Relaxed structures: P2/c InTaO4(010) on Ibam Ba2ZnSb2(010)

2 cells of InTaO4(010) on 1 of Ba2ZnSb2(010), with [101] along [001]; the film is strained by +3.6% and −3.0% in the plane and −0.6% along its normal. The learned potential PET-MAD placed the film on the substrate, for up to three pairs of terminations. DFT then relaxed up to 6 Å on each side of the interface, with the rest of the substrate held and the rest of the film rigid, and the same atoms of each slab alone.

The interface (16 Ba, 16 In, 64 O, 16 Sb, 16 Ta and 8 Zn atoms), relaxed in r2SCAN+rVV10:
136
Lattice="6.9684 0 0 0 7.2047 0 0 0 64" pbc="T T F"
Ba 3.49 1.533 7.559
Ba 0.003 5.69 7.558
Sb 0.005 2.134 7.904
Sb 3.488 5.096 7.904
Zn 1.747 3.612 9.475
Zn 5.229 3.614 9.476
Sb 3.49 2.128 10.992
Sb 0.005 5.089 10.994
Ba 0.007 1.453 11.403
Ba 3.486 5.762 11.406
Ba 3.484 2.139 14.574
Ba 0 5.066 14.574
Sb 0 1.48 14.947
Sb 3.484 5.725 14.947
Zn 1.742 0 16.513
Zn 5.226 0 16.513
Sb 3.484 1.48 18.078
Sb 0 5.725 18.078
Ba 0 2.139 18.452
Ba 3.484 5.066 18.452
Ba 3.484 1.464 21.661
Ba 0 5.741 21.661
Sb 0 2.123 22.034
Sb 3.484 5.082 22.034
Zn 1.742 3.602 23.6
Zn 5.226 3.602 23.6
Sb 3.484 2.123 25.165
Sb 0 5.082 25.165
Ba 0 1.464 25.539
Ba 3.484 5.741 25.539
Ba 3.481 2.12 28.735
Ba 0 5.064 28.733
Sb 0 1.437 29.098
Sb 3.48 5.744 29.098
Zn 1.74 7.192 30.699
Zn 5.224 7.192 30.678
Sb 3.483 1.484 32.179
Sb 6.965 5.693 32.178
Ba 6.957 2.107 32.614
Ba 3.491 5.069 32.612
O 1.333 1.612 34.82
O 5.571 2.098 34.843
O 4.877 5.072 34.842
O 2.147 5.557 34.82
In 3.463 1.701 35.143
In 0.017 5.469 35.143
Ta 6.94 1.833 36.093
Ta 3.508 5.337 36.093
O 3.819 0.075 36.465
O 3.155 3.421 36.465
O 0.325 3.749 36.465
O 6.629 7.095 36.465
O 1.373 1.701 37.668
O 5.566 1.878 37.68
O 4.883 5.291 37.679
O 2.108 5.468 37.669
Ta 1.74 3.584 38.096
Ta 5.225 7.186 38.093
In 5.224 3.584 38.891
In 1.74 7.187 38.872
O 3.794 0.365 39.268
O 3.167 3.2 39.275
O 0.314 3.968 39.276
O 6.655 6.803 39.267
O 1.432 1.397 40.599
O 5.534 2.173 40.602
O 4.916 4.999 40.599
O 2.05 5.775 40.602
In 3.484 1.782 41.005
In 0 5.384 41.005
Ta 0 1.785 41.776
Ta 3.484 5.387 41.776
O 3.829 0.074 42.236
O 3.13 3.495 42.229
O 0.345 3.677 42.236
O 6.614 7.097 42.229
O 1.39 1.693 43.382
O 5.574 1.874 43.381
O 4.874 5.295 43.382
O 2.09 5.477 43.381
Ta 1.742 3.585 43.838
Ta 5.226 7.188 43.838
In 5.226 3.584 44.61
In 1.742 7.187 44.61
O 3.793 0.373 45.014
O 3.175 3.193 45.01
O 0.309 3.975 45.014
O 6.66 6.795 45.01
O 1.432 1.397 46.344
O 5.534 2.173 46.347
O 4.916 4.999 46.344
O 2.05 5.775 46.347
In 3.484 1.782 46.749
In 0 5.384 46.749
Ta 0 1.785 47.521
Ta 3.484 5.387 47.521
O 3.829 0.074 47.981
O 3.13 3.495 47.974
O 0.345 3.677 47.981
O 6.614 7.097 47.974
O 1.39 1.693 49.127
O 5.574 1.874 49.126
O 4.874 5.295 49.127
O 2.09 5.477 49.126
Ta 1.742 3.585 49.582
Ta 5.226 7.188 49.582
In 5.226 3.584 50.355
In 1.742 7.187 50.355
O 3.793 0.373 50.759
O 3.175 3.193 50.755
O 0.309 3.975 50.759
O 6.66 6.795 50.755
O 1.434 1.4 52.066
O 5.534 2.166 52.065
O 4.918 5.002 52.066
O 2.05 5.768 52.065
In 3.484 1.782 52.498
In 0 5.384 52.498
Ta 6.967 1.782 53.223
Ta 3.483 5.385 53.223
O 3.813 0.062 53.708
O 3.148 3.505 53.704
O 0.329 3.664 53.708
O 6.632 7.108 53.704
O 1.433 1.719 54.835
O 5.526 1.849 54.832
O 4.918 5.321 54.835
O 2.042 5.451 54.832
Ta 1.737 3.586 55.379
Ta 5.221 7.188 55.379
In 5.222 3.583 55.886
In 1.738 7.185 55.886
O 3.716 0.156 56.483
O 3.243 3.413 56.482
O 0.231 3.759 56.483
O 6.727 7.016 56.482

The strained slab of P2/c InTaO4(010) alone (16 In, 64 O and 16 Ta atoms), relaxed in r2SCAN+rVV10:
96
Lattice="6.9684 0 0 0 7.2047 0 0 0 35.84" pbc="T T F"
O 1.506 1.605 7.108
O 5.468 1.957 7.109
O 4.99 5.208 7.108
O 1.984 5.559 7.109
In 3.487 1.78 7.703
In 0.003 5.383 7.703
Ta 0.003 1.781 8.21
Ta 3.487 5.383 8.21
O 3.788 0.046 8.769
O 3.186 3.515 8.767
O 0.304 3.648 8.769
O 6.67 7.118 8.768
O 1.415 1.702 9.883
O 5.562 1.859 9.884
O 4.899 5.304 9.884
O 2.078 5.461 9.884
Ta 1.747 3.581 10.374
Ta 5.231 7.183 10.374
In 5.232 3.582 11.097
In 1.747 7.184 11.097
O 3.797 0.363 11.533
O 3.182 3.197 11.532
O 0.312 3.965 11.533
O 6.666 6.8 11.532
O 1.44 1.395 12.84
O 5.542 2.171 12.842
O 4.924 4.997 12.84
O 2.058 5.773 12.842
In 3.492 1.78 13.245
In 0.007 5.382 13.245
Ta 0.008 1.782 14.017
Ta 3.492 5.385 14.017
O 3.837 0.072 14.476
O 3.138 3.493 14.47
O 0.353 3.675 14.476
O 6.622 7.095 14.47
O 1.398 1.69 15.623
O 5.582 1.872 15.621
O 4.882 5.293 15.623
O 2.098 5.474 15.621
Ta 1.75 3.583 16.078
Ta 5.234 7.185 16.078
In 5.234 3.582 16.851
In 1.75 7.184 16.851
O 3.801 0.37 17.254
O 3.183 3.19 17.251
O 0.317 3.973 17.254
O 6.668 6.793 17.251
O 1.44 1.395 18.585
O 5.542 2.171 18.587
O 4.924 4.997 18.585
O 2.058 5.773 18.587
In 3.492 1.78 18.99
In 0.007 5.382 18.99
Ta 0.008 1.782 19.762
Ta 3.492 5.385 19.762
O 3.837 0.072 20.221
O 3.138 3.493 20.215
O 0.353 3.675 20.221
O 6.622 7.095 20.215
O 1.398 1.69 21.367
O 5.582 1.872 21.366
O 4.882 5.293 21.367
O 2.098 5.474 21.366
Ta 1.75 3.583 21.823
Ta 5.234 7.185 21.823
In 5.234 3.582 22.596
In 1.75 7.184 22.596
O 3.801 0.37 22.999
O 3.183 3.19 22.995
O 0.317 3.973 22.999
O 6.668 6.793 22.995
O 1.442 1.398 24.307
O 5.542 2.163 24.306
O 4.926 5 24.307
O 2.058 5.766 24.306
In 3.492 1.78 24.739
In 0.008 5.382 24.739
Ta 0.007 1.78 25.464
Ta 3.491 5.383 25.464
O 3.821 0.059 25.948
O 3.156 3.503 25.945
O 0.337 3.662 25.948
O 6.64 7.105 25.945
O 1.441 1.716 27.076
O 5.534 1.847 27.072
O 4.926 5.319 27.076
O 2.05 5.449 27.072
Ta 1.745 3.583 27.62
Ta 5.229 7.186 27.62
In 5.23 3.581 28.126
In 1.745 7.183 28.126
O 3.723 0.154 28.724
O 3.251 3.411 28.723
O 0.239 3.756 28.724
O 6.735 7.013 28.723
